Relaxed surfaces of ScTaO4 (P2/c)

Miller indices refer to the conventional cell with roughly a = 4.8 Å, b = 5.7 Å, c = 5.1 Å, beta = 91.6°. A slab's termination, or an adsorbate's site, needn't be the most stable one. Unless it was free, the lattice is the bulk crystal's, which may come from another functional.

A (010) slab (16 O, 4 Sc and 4 Ta atoms), relaxed in r2SCAN:
24
Lattice="4.8006 0 0 -0.1296 5.1072 0 0 0 24.9394" pbc="T T F"
O 1.169 2.837 7.431
O 3.437 4.824 7.431
Sc -0.032 1.277 8.015
Ta 2.303 3.83 8.522
O 1.314 0.279 9.048
O 3.422 2.275 9.048
O 1.27 2.848 10.216
O 3.336 4.812 10.216
Ta 2.368 1.277 10.672
Sc -0.097 3.83 11.428
O 1.124 0.473 11.833
O 3.611 2.081 11.833
O 1.06 3.026 13.107
O 3.547 4.635 13.107
Sc -0.032 1.277 13.511
Ta 2.303 3.83 14.268
O 1.335 0.295 14.723
O 3.401 2.259 14.723
O 1.249 2.832 15.891
O 3.357 4.829 15.891
Ta 2.368 1.277 16.417
Sc -0.097 3.83 16.925
O 1.234 0.283 17.509
O 3.502 2.27 17.509

A (11-1) slab (32 O, 8 Sc and 8 Ta atoms), relaxed in r2SCAN:
48
Lattice="6.9211 0 0 -3.2399 6.6992 0 0 0 26.2603" pbc="T T F"
O 4.791 3.39 7.545
O 0.537 3.285 7.685
O 2.884 1.263 7.803
O 5.82 0.802 8.367
Sc 0.956 1.384 8.384
O -2.105 5.889 8.43
Ta -0.682 4.434 8.516
Ta 4.303 1.981 8.686
Sc 2.857 5.452 8.921
O 0.763 5.493 9.296
O 2.984 3.467 9.571
O -1.152 3.318 9.919
O 1.145 1.495 10.428
O 3.906 1.355 10.603
O 2.996 6.083 10.855
Sc 0.93 6.159 11.339
Ta 2.579 2.788 11.361
O -1.097 5.659 11.535
O 1.149 4.004 11.686
Ta 0.75 0.184 11.862
Sc -0.86 3.513 11.932
O 3.99 3.586 12.336
O -0.689 1.581 12.617
O 2.083 1.466 12.795
O 1.157 6.313 13.466
O -2.993 6.198 13.643
O -0.75 4.193 13.924
Sc 4.1 4.266 14.328
Ta 5.73 0.896 14.398
O 2.09 3.774 14.575
O 4.336 2.12 14.725
Sc 2.31 1.62 14.921
Ta 0.66 4.991 14.9
O 0.244 1.696 15.406
O -0.666 6.424 15.658
O 2.095 6.284 15.833
O 4.392 4.46 16.342
O 0.256 4.312 16.689
O 2.477 2.285 16.964
Sc 0.382 2.327 17.339
Ta -1.063 5.798 17.575
Ta 3.922 3.345 17.745
O 5.345 1.89 17.83
O 0.659 0.278 17.894
Sc 2.284 6.395 17.877
O 0.356 6.515 18.457
O 2.703 4.494 18.576
O -1.551 4.388 18.715

A (110) slab (24 O, 6 Sc and 6 Ta atoms), relaxed in r2SCAN:
36
Lattice="5.1088 0 0 0.1218 7.4405 0 0 0 25.1004" pbc="T T F"
O 1.144 1.537 7.048
O 1.713 5.531 7.118
Sc 1.485 3.523 7.676
Ta 1.247 7.242 7.801
O 4.632 6.868 8.239
O 3.239 2.978 8.313
O 1.993 0.087 9.441
O 0.511 3.841 9.446
Ta 3.911 2.971 10.043
Sc 3.91 6.715 10.103
O 4.642 1.243 10.303
O 3.013 4.861 10.321
O 2.269 2.553 11.084
O 0.557 6.171 11.145
Ta 1.366 4.479 11.34
Sc 1.244 0.771 11.381
O 4.84 3.518 11.882
O 3.098 7.238 12.038
O 2.133 4.548 13.062
O 0.268 0.827 13.218
Sc 3.865 3.574 13.719
Ta 3.865 7.306 13.761
O 2.84 1.792 14.016
O 4.674 5.615 13.955
O 0.467 3.102 14.797
O 2.217 6.925 14.779
Sc 1.32 5.071 14.998
Ta 1.198 1.374 15.057
O 4.598 0.504 15.654
O 3.116 4.258 15.659
O 1.87 1.367 16.787
O 0.599 4.918 16.861
Ta 3.984 4.544 17.3
Sc 3.624 0.822 17.425
O 3.518 6.254 17.982
O 3.965 2.808 18.053

A (010) slab (24 O, 6 Sc and 6 Ta atoms), relaxed in r2SCAN with the first 18 atoms held:
36
Lattice="4.8006 0 0 -0.1296 5.1072 0 0 0 30.6254" pbc="T T F"
Sc -0.097 3.83 11.472
O 1.117 0.486 11.803
O 3.619 2.068 11.803
O 1.052 3.039 13.136
O 3.554 4.621 13.136
Sc -0.032 1.277 13.467
Ta 2.303 3.83 14.309
O 1.352 0.333 14.702
O 3.384 2.221 14.702
O 1.287 2.887 15.923
O 3.319 4.774 15.923
Ta 2.368 1.277 16.316
Sc -0.097 3.83 17.158
O 1.117 0.486 17.489
O 3.619 2.068 17.489
O 1.052 3.039 18.822
O 3.554 4.621 18.822
Sc -0.032 1.277 19.153
O 1.166 2.844 7.423
O 3.441 4.817 7.423
Sc -0.032 1.277 7.991
Ta 2.303 3.83 8.519
O 1.322 0.291 9.025
O 3.414 2.262 9.025
O 1.27 2.861 10.219
O 3.336 4.799 10.219
Ta 2.368 1.277 10.639
Ta 2.303 3.83 19.986
O 1.335 0.308 20.407
O 3.401 2.246 20.407
O 1.257 2.845 21.601
O 3.349 4.816 21.601
Ta 2.368 1.277 22.106
Sc -0.097 3.83 22.634
O 1.23 0.29 23.202
O 3.505 2.263 23.202
